Relaxed structures: F-43m GaSb(110) on P3221 SiO2(10-10)

4 cells of GaSb(110) on 4 of SiO2(10-10), with [1-1-2] along [1-21-3]; the film is strained by +4.2% and −4.6% in the plane and +0.0% along its normal. The learned potential PET-MAD placed the film on the substrate, for up to three pairs of terminations. DFT then relaxed up to 6 Å on each side of the interface, with the rest of the substrate held and the rest of the film rigid, and the same atoms of each slab alone.

The interface (44 Ga, 120 O, 44 Sb and 60 Si atoms), relaxed in r2SCAN+rVV10:
268
Lattice="4.874 5.3827 0 -9.748 10.7655 0 0 0 57.6" pbc="T T F"
O -0.401 4.505 6.517
O -5.275 9.888 6.517
O -0.401 9.888 6.517
O -5.275 15.271 6.517
Si -0.031 3.753 7.768
Si -4.905 9.136 7.768
Si -0.031 9.136 7.768
Si -4.905 14.519 7.768
O -0.739 2.419 8.31
O -5.613 7.802 8.31
O -0.739 7.802 8.31
O -5.613 13.184 8.31
O -3.799 4.196 8.864
O 1.075 4.196 8.864
O -8.673 9.578 8.864
O -3.799 9.578 8.864
O -2.746 6.56 9.454
O 2.128 6.56 9.454
O -7.62 11.943 9.454
O -2.746 11.943 9.454
Si -1.279 1.794 9.7
Si -6.153 7.177 9.7
Si -1.279 7.177 9.7
Si -6.153 12.559 9.7
Si -3.714 5.38 9.976
Si 1.16 5.38 9.976
Si -8.588 10.763 9.976
Si -3.714 10.763 9.976
O -0.319 0.599 10.207
O -5.193 5.982 10.207
O -0.319 5.982 10.207
O -5.193 11.364 10.207
O -1.312 2.972 10.802
O -6.186 8.355 10.802
O -1.312 8.355 10.802
O -6.186 13.738 10.802
O -3.178 4.76 11.359
O 1.696 4.76 11.359
O -8.052 10.143 11.359
O -3.178 10.143 11.359
Si -2.255 3.579 11.963
Si 2.619 3.579 11.963
Si -7.129 8.961 11.963
Si -2.255 8.961 11.963
O 1.676 2.396 12.527
O -3.198 7.778 12.527
O 1.676 7.778 12.527
O -3.198 13.161 12.527
O -1.33 4.193 13.127
O 3.544 4.193 13.127
O -6.204 9.575 13.127
O -1.33 9.575 13.127
O -0.345 1.19 13.696
O -5.219 6.573 13.696
O -0.345 6.573 13.696
O -5.219 11.956 13.696
Si 1.132 1.794 13.922
Si -3.742 7.177 13.922
Si 1.132 7.177 13.922
Si -3.742 12.56 13.922
Si -1.305 5.383 14.222
Si 3.569 5.383 14.222
Si -6.179 10.765 14.222
Si -1.305 10.765 14.222
O -2.782 5.987 14.448
O 2.092 5.987 14.448
O -7.656 11.37 14.448
O -2.782 11.37 14.448
O 1.107 2.984 15.016
O -3.767 8.367 15.016
O 1.107 8.367 15.016
O -3.767 13.75 15.016
O -0.762 4.779 15.614
O 4.112 4.779 15.614
O -5.636 10.161 15.614
O -0.762 10.161 15.614
Si 0.173 3.588 16.182
Si -4.701 8.971 16.182
Si 0.173 8.971 16.182
Si -4.701 14.354 16.182
O -0.762 2.398 16.75
O -5.636 7.781 16.75
O -0.762 7.781 16.75
O -5.636 13.164 16.75
O -3.767 4.193 17.349
O 1.107 4.193 17.349
O -8.641 9.575 17.349
O -3.767 9.575 17.349
O -2.782 6.573 17.917
O 2.092 6.573 17.917
O -7.656 11.956 17.917
O -2.782 11.956 17.917
Si -1.305 1.794 18.143
Si -6.179 7.177 18.143
Si -1.305 7.177 18.143
Si -6.179 12.56 18.143
Si -3.742 5.383 18.443
Si 1.132 5.383 18.443
Si -8.616 10.765 18.443
Si -3.742 10.765 18.443
O -0.345 0.604 18.669
O -5.219 5.987 18.669
O -0.345 5.987 18.669
O -5.219 11.37 18.669
O -1.33 2.984 19.237
O -6.204 8.367 19.237
O -1.33 8.367 19.237
O -6.204 13.75 19.237
O -3.199 4.779 19.835
O 1.675 4.779 19.835
O -8.073 10.161 19.835
O -3.199 10.161 19.835
Si -2.264 3.588 20.403
Si 2.61 3.588 20.403
Si -7.138 8.971 20.403
Si -2.264 8.971 20.403
O 1.675 2.398 20.971
O -3.199 7.781 20.971
O 1.675 7.781 20.971
O -3.199 13.164 20.971
O -1.33 4.193 21.57
O 3.544 4.193 21.57
O -6.204 9.575 21.57
O -1.33 9.575 21.57
O -0.345 1.19 22.138
O -5.219 6.573 22.138
O -0.345 6.573 22.138
O -5.219 11.956 22.138
Si 1.132 1.794 22.364
Si -3.742 7.177 22.364
Si 1.132 7.177 22.364
Si -3.742 12.56 22.364
Si -1.293 5.383 22.665
Si 3.576 5.376 22.668
Si -6.176 10.777 22.655
Si -1.306 10.767 22.657
O -2.778 5.98 22.893
O 2.103 5.997 22.888
O -7.663 11.354 22.879
O -2.778 11.374 22.884
O -3.713 8.412 23.422
O 1.162 2.982 23.457
O 0.979 8.274 23.546
O -3.856 13.693 23.5
O -0.671 4.793 24.033
O -0.777 10.154 24.05
O 4.098 4.763 24.063
O -5.547 10.273 24.05
Si 0.302 3.65 24.642
Si -0.094 8.813 24.63
Si -4.62 9.067 24.587
Si -4.796 14.291 24.666
O -1.257 7.755 25.047
O -5.655 7.889 24.984
O -0.625 2.524 25.308
O -5.808 13.219 25.335
O 1.352 4.256 25.747
O -3.694 9.619 25.81
O -3.799 14.815 25.812
O 0.718 9.171 25.99
O 2.131 6.779 26.247
O -2.932 12.18 26.151
O -2.958 6.069 26.252
Si -6.269 7.296 26.332
Si -1.6 6.936 26.412
O -7.7 11.744 26.369
Si -1.231 1.862 26.644
O -0.388 5.88 26.589
Si 1.182 5.565 26.691
O -0.654 11.283 26.686
Si -6.283 12.461 26.68
Si -4.122 5.143 26.859
Si -8.722 10.598 26.92
Si -3.661 10.883 26.857
O 4.411 5.858 26.982
O -5.2 11.328 27.121
O -5.963 8.383 27.492
O -1.739 7.8 27.748
O -1.175 2.856 27.902
O -6.505 13.421 27.978
Ga -2.432 10.89 29.018
Sb 1.05 5.561 29.25
Ga -8.202 10.071 29.157
Ga -0.069 3.217 29.323
Ga -0.764 7.51 29.286
Sb 0.116 9.944 29.325
Sb -6.528 8.084 29.389
Sb -7.494 12.611 29.547
Ga -4.705 8.571 31.321
Sb -3.791 11.001 31.329
Sb -4.874 15.251 31.315
Ga 2.633 5.894 31.369
Sb -2.415 7.191 31.369
Sb -1.419 2.969 31.512
Ga -3.332 4.783 31.497
Ga -5.744 12.812 31.473
Sb 1.12 5.698 33.526
Ga -0.967 7.38 33.548
Sb -6.198 8.377 33.509
Sb -0.074 9.82 33.545
Ga -8.293 10.045 33.52
Ga -2.275 11.334 33.491
Sb -7.354 12.473 33.546
Ga 0.224 3.265 33.552
Sb -1.293 3.034 35.684
Ga -3.433 4.646 35.684
Ga 2.66 5.991 35.684
Sb -2.512 7.071 35.684
Ga -4.651 8.683 35.684
Sb -3.73 11.108 35.684
Ga -5.87 12.72 35.684
Sb -4.949 15.145 35.684
Ga 0.223 3.3 37.843
Sb 1.144 5.726 37.843
Ga -0.996 7.337 37.843
Sb -6.167 8.417 37.843
Sb -0.075 9.763 37.843
Ga -8.307 10.028 37.843
Ga -2.214 11.374 37.843
Sb -7.386 12.454 37.843
Sb -1.293 3.034 40.003
Ga -3.433 4.646 40.002
Ga 2.66 5.991 40.002
Sb -2.512 7.071 40.003
Ga -4.651 8.683 40.002
Sb -3.73 11.108 40.003
Ga -5.87 12.72 40.002
Sb -4.949 15.145 40.003
Ga 0.223 3.3 42.162
Sb 1.144 5.726 42.162
Ga -0.996 7.337 42.162
Sb -6.167 8.417 42.162
Sb -0.075 9.763 42.162
Ga -8.307 10.028 42.162
Ga -2.214 11.374 42.162
Sb -7.386 12.454 42.162
Sb -1.293 3.034 44.321
Ga -3.433 4.646 44.321
Ga 2.66 5.991 44.321
Sb -2.512 7.071 44.321
Ga -4.651 8.683 44.321
Sb -3.73 11.108 44.321
Ga -5.87 12.72 44.321
Sb -4.949 15.145 44.321
Ga 0.237 3.291 46.463
Sb 1.166 5.723 46.499
Ga -0.981 7.328 46.463
Sb -6.145 8.414 46.499
Sb -0.052 9.76 46.499
Ga -8.292 10.019 46.463
Ga -2.2 11.365 46.463
Sb -7.363 12.451 46.499
Sb -1.3 3.021 48.608
Sb -2.518 7.058 48.608
Sb -3.737 11.095 48.608
Sb -4.955 15.132 48.608
Ga -3.454 4.626 48.732
Ga 2.639 5.971 48.732
Ga -4.672 8.663 48.732
Ga -5.891 12.7 48.732
Ga 0.677 3.433 50.269
Ga -0.541 7.471 50.269
Ga -7.852 10.162 50.269
Ga -1.76 11.508 50.269
Sb 1.332 5.814 51.06
Sb -5.979 8.505 51.06
Sb 0.113 9.851 51.06
Sb -7.198 12.542 51.06

The strained slab of F-43m GaSb(110) alone (44 Ga and 44 Sb atoms), relaxed in r2SCAN+rVV10:
88
Lattice="4.874 5.3827 0 -9.748 10.7655 0 0 0 35.84" pbc="T T F"
Sb 1.316 5.826 6.871
Sb -5.996 8.519 6.871
Sb 0.096 9.863 6.872
Sb -7.213 12.556 6.87
Ga 0.651 3.447 7.647
Ga -0.568 7.483 7.647
Ga -7.88 10.177 7.646
Ga -1.787 11.522 7.647
Ga -3.47 4.625 9.203
Ga 2.622 5.971 9.203
Ga -4.689 8.663 9.203
Ga -5.907 12.7 9.202
Sb -1.323 3.027 9.318
Sb -2.542 7.064 9.318
Sb -3.761 11.101 9.318
Sb -4.979 15.138 9.317
Sb 1.156 5.731 11.42
Sb -6.155 8.423 11.42
Sb -0.063 9.768 11.421
Sb -7.373 12.46 11.42
Ga 0.227 3.297 11.464
Ga -0.992 7.334 11.464
Ga -8.303 10.026 11.464
Ga -2.211 11.372 11.464
Sb -1.304 3.036 13.602
Ga -3.443 4.648 13.602
Ga 2.649 5.993 13.602
Sb -2.522 7.073 13.602
Ga -4.662 8.685 13.602
Sb -3.741 11.11 13.602
Ga -5.88 12.722 13.602
Sb -4.959 15.147 13.602
Ga 0.212 3.302 15.761
Sb 1.133 5.728 15.761
Ga -1.006 7.339 15.761
Sb -6.178 8.419 15.761
Sb -0.085 9.765 15.761
Ga -8.317 10.03 15.761
Ga -2.225 11.376 15.761
Sb -7.396 12.456 15.761
Sb -1.304 3.036 17.92
Ga -3.443 4.648 17.92
Ga 2.649 5.993 17.92
Sb -2.522 7.073 17.92
Ga -4.662 8.685 17.92
Sb -3.741 11.11 17.92
Ga -5.88 12.722 17.92
Sb -4.959 15.147 17.92
Ga 0.212 3.302 20.079
Sb 1.133 5.728 20.079
Ga -1.006 7.339 20.079
Sb -6.178 8.419 20.079
Sb -0.085 9.765 20.079
Ga -8.317 10.03 20.079
Ga -2.225 11.376 20.079
Sb -7.396 12.456 20.079
Sb -1.304 3.036 22.239
Ga -3.443 4.648 22.238
Ga 2.649 5.993 22.238
Sb -2.522 7.073 22.239
Ga -4.662 8.685 22.238
Sb -3.741 11.11 22.239
Ga -5.88 12.722 22.238
Sb -4.959 15.147 22.239
Ga 0.227 3.293 24.381
Sb 1.155 5.725 24.416
Ga -0.992 7.33 24.381
Sb -6.156 8.416 24.416
Sb -0.063 9.762 24.416
Ga -8.303 10.021 24.381
Ga -2.21 11.367 24.381
Sb -7.374 12.453 24.416
Sb -1.31 3.023 26.525
Sb -2.529 7.06 26.525
Sb -3.747 11.097 26.525
Sb -4.966 15.134 26.525
Ga -3.464 4.628 26.65
Ga 2.628 5.973 26.65
Ga -4.683 8.665 26.65
Ga -5.901 12.702 26.65
Ga 0.667 3.435 28.186
Ga -0.552 7.473 28.186
Ga -7.863 10.164 28.186
Ga -1.77 11.51 28.186
Sb 1.321 5.816 28.978
Sb -5.99 8.507 28.978
Sb 0.103 9.853 28.978
Sb -7.208 12.544 28.978

The interface (44 Ga, 120 O, 44 Sb and 60 Si atoms), relaxed in r2SCAN+rVV10:
268
Lattice="4.874 5.3827 0 -9.748 10.7655 0 0 0 57.6" pbc="T T F"
O 0.984 3.945 6.891
O -3.89 9.328 6.891
O 0.984 9.328 6.891
O -3.89 14.711 6.891
O -2.121 6.143 7.129
O 2.752 6.143 7.129
O -6.995 11.526 7.129
O -2.121 11.526 7.129
Si -3.406 5.165 7.68
Si 1.468 5.165 7.68
Si -8.28 10.547 7.68
Si -3.406 10.547 7.68
Si -1.035 1.584 7.898
Si -5.909 6.967 7.898
Si -1.035 6.967 7.898
Si -5.909 12.349 7.898
O 0.406 1.032 7.987
O -4.468 6.415 7.987
O 0.406 6.415 7.987
O -4.468 11.797 7.987
O -1.316 2.802 8.842
O -6.19 8.185 8.842
O -1.316 8.185 8.842
O -6.19 13.567 8.842
O -2.904 4.863 9.244
O 1.97 4.863 9.244
O -7.778 10.246 9.244
O -2.904 10.246 9.244
Si -2.238 3.586 9.94
Si 2.636 3.586 9.94
Si -7.112 8.969 9.94
Si -2.238 8.969 9.94
O 1.626 2.47 10.515
O -3.248 7.852 10.515
O 1.626 7.852 10.515
O -3.248 13.235 10.515
O -1.302 4.16 11.126
O 3.572 4.16 11.126
O -6.176 9.543 11.126
O -1.302 9.543 11.126
O -0.342 1.18 11.649
O -5.216 6.563 11.649
O -0.342 6.563 11.649
O -5.216 11.946 11.649
Si 1.129 1.802 11.894
Si -3.745 7.185 11.894
Si 1.129 7.185 11.894
Si -3.745 12.568 11.894
Si -1.305 5.383 12.195
Si 3.569 5.383 12.195
Si -6.179 10.765 12.195
Si -1.305 10.765 12.195
O -2.782 5.987 12.421
O 2.092 5.987 12.421
O -7.656 11.37 12.421
O -2.782 11.37 12.421
O 1.107 2.984 12.989
O -3.767 8.367 12.989
O 1.107 8.367 12.989
O -3.767 13.75 12.989
O -0.762 4.779 13.587
O 4.112 4.779 13.587
O -5.636 10.161 13.587
O -0.762 10.161 13.587
Si 0.173 3.588 14.155
Si -4.701 8.971 14.155
Si 0.173 8.971 14.155
Si -4.701 14.354 14.155
O -0.762 2.398 14.724
O -5.636 7.781 14.724
O -0.762 7.781 14.724
O -5.636 13.164 14.724
O -3.767 4.193 15.322
O 1.107 4.193 15.322
O -8.641 9.575 15.322
O -3.767 9.575 15.322
O -2.782 6.573 15.89
O 2.092 6.573 15.89
O -7.656 11.956 15.89
O -2.782 11.956 15.89
Si -1.305 1.794 16.116
Si -6.179 7.177 16.116
Si -1.305 7.177 16.116
Si -6.179 12.56 16.116
Si -3.742 5.383 16.416
Si 1.132 5.383 16.416
Si -8.616 10.765 16.416
Si -3.742 10.765 16.416
O -0.345 0.604 16.642
O -5.219 5.987 16.642
O -0.345 5.987 16.642
O -5.219 11.37 16.642
O -1.33 2.984 17.21
O -6.204 8.367 17.21
O -1.33 8.367 17.21
O -6.204 13.75 17.21
O -3.199 4.779 17.808
O 1.675 4.779 17.808
O -8.073 10.161 17.808
O -3.199 10.161 17.808
Si -2.264 3.588 18.376
Si 2.61 3.588 18.376
Si -7.138 8.971 18.376
Si -2.264 8.971 18.376
O 1.675 2.398 18.945
O -3.199 7.781 18.945
O 1.675 7.781 18.945
O -3.199 13.164 18.945
O -1.33 4.193 19.543
O 3.544 4.193 19.543
O -6.204 9.575 19.543
O -1.33 9.575 19.543
O -0.345 1.19 20.111
O -5.219 6.573 20.111
O -0.345 6.573 20.111
O -5.219 11.956 20.111
Si 1.132 1.794 20.337
Si -3.742 7.177 20.337
Si 1.132 7.177 20.337
Si -3.742 12.56 20.337
Si -1.305 5.383 20.637
Si 3.569 5.383 20.637
Si -6.179 10.765 20.637
Si -1.305 10.765 20.637
O -2.782 5.987 20.863
O 2.092 5.987 20.863
O -7.656 11.37 20.863
O -2.782 11.37 20.863
O 1.107 2.984 21.431
O -3.767 8.367 21.431
O 1.107 8.367 21.431
O -3.767 13.75 21.431
O -0.774 4.752 22.029
O 4.146 4.801 22.029
O -5.649 10.173 22.03
O -0.763 10.169 22.027
Si 0.181 3.579 22.611
Si -4.675 9.011 22.585
Si 0.194 9 22.597
Si -4.693 14.361 22.613
O -0.709 2.359 23.216
O -5.589 7.825 23.187
O -0.721 7.825 23.217
O -5.676 13.221 23.196
O -3.673 9.707 23.638
O -3.719 4.245 23.719
O 1.138 4.213 23.746
O -3.789 14.887 23.843
O -7.626 11.851 24.182
O -2.74 6.597 24.299
O 2.195 6.511 24.509
O -2.737 12.082 24.479
Si -6.219 12.537 24.547
Si -1.206 1.77 24.637
Si -1.267 7.186 24.587
Si -6.101 7.266 24.613
Si -3.721 5.428 24.823
Si -3.694 10.821 24.804
Si 1.158 5.333 24.916
Si -8.524 10.721 24.898
O -5.18 11.4 25.044
O -5.204 5.999 25.052
O -0.306 5.989 25.077
O -0.225 0.61 25.21
O -5.962 8.519 25.626
O -1.21 3.042 25.655
O -1.34 8.32 25.75
O -6.439 13.56 25.774
O -3.21 4.742 26.189
O -3.262 10.061 26.156
O 1.535 4.625 26.313
O -7.841 10.221 26.285
Si -2.195 3.655 26.78
Si -2.558 8.717 26.756
Si -6.646 9.265 26.903
Si 2.357 3.382 26.976
O -3.526 7.45 27.046
O 1.349 2.252 27.582
O 1.973 7.904 27.65
O -7.316 8.084 27.78
Ga -4.99 10.441 28.485
Sb -1.089 5.266 28.616
Ga -5.813 14.928 28.604
Sb 0.161 1.286 28.921
Ga -3.177 6.896 28.851
Sb -3.975 13.001 28.964
Sb -2.51 9.4 29.185
Ga -2.025 2.83 29.297
Sb 2.568 3.92 30.939
Ga 0.296 5.306 30.948
Sb -4.901 6.582 30.903
Sb -6.142 10.455 30.946
Ga -7.176 8.017 31.036
Ga -8.08 12.208 31.062
Sb 1.135 7.777 31.168
Ga -0.831 9.553 31.186
Sb -1.254 5.169 33.125
Ga -3.409 6.801 33.1
Ga -4.643 10.768 33.131
Sb 0.031 1.172 33.151
Ga -2.134 2.731 33.228
Sb -2.464 9.222 33.207
Sb -3.73 13.207 33.225
Ga -5.799 14.895 33.183
Sb 2.419 3.822 35.326
Ga 0.28 5.434 35.326
Sb -4.892 6.514 35.326
Sb 1.2 7.859 35.326
Ga -7.031 8.125 35.326
Ga -0.939 9.471 35.326
Sb -6.111 10.551 35.326
Ga -8.25 12.162 35.326
Sb -0.018 1.131 37.485
Ga -2.157 2.742 37.485
Sb -1.237 5.168 37.485
Ga -3.376 6.779 37.485
Sb -2.455 9.205 37.485
Ga -4.594 10.816 37.485
Sb -3.674 13.242 37.485
Ga -5.813 14.854 37.485
Sb 2.419 3.822 39.644
Ga 0.28 5.434 39.644
Sb -4.892 6.514 39.644
Sb 1.2 7.859 39.644
Ga -7.031 8.125 39.644
Ga -0.939 9.471 39.644
Sb -6.111 10.551 39.644
Ga -8.25 12.162 39.644
Sb -0.018 1.131 41.803
Ga -2.157 2.742 41.803
Sb -1.237 5.168 41.803
Ga -3.376 6.779 41.803
Sb -2.455 9.205 41.803
Ga -4.594 10.816 41.803
Sb -3.674 13.242 41.803
Ga -5.813 14.854 41.803
Sb 2.419 3.822 43.962
Ga 0.28 5.434 43.962
Sb -4.892 6.514 43.962
Sb 1.2 7.859 43.962
Ga -7.031 8.125 43.962
Ga -0.939 9.471 43.962
Sb -6.111 10.551 43.962
Ga -8.25 12.162 43.962
Sb 0.004 1.128 46.14
Ga -2.143 2.733 46.105
Sb -1.214 5.165 46.14
Ga -3.362 6.77 46.105
Sb -2.433 9.202 46.14
Ga -4.58 10.807 46.105
Sb -3.651 13.239 46.14
Ga -5.799 14.844 46.105
Sb 2.412 3.809 48.249
Sb -4.899 6.5 48.249
Sb 1.194 7.846 48.249
Sb -6.117 10.537 48.249
Ga 0.259 5.414 48.374
Ga -7.052 8.105 48.374
Ga -0.96 9.451 48.374
Ga -8.271 12.142 48.374
Ga -1.703 2.876 49.91
Ga -2.922 6.913 49.91
Ga -4.14 10.95 49.91
Ga -5.359 14.987 49.91
Sb 0.17 1.219 50.702
Sb -1.048 5.256 50.702
Sb -2.267 9.293 50.702
Sb -3.485 13.33 50.702
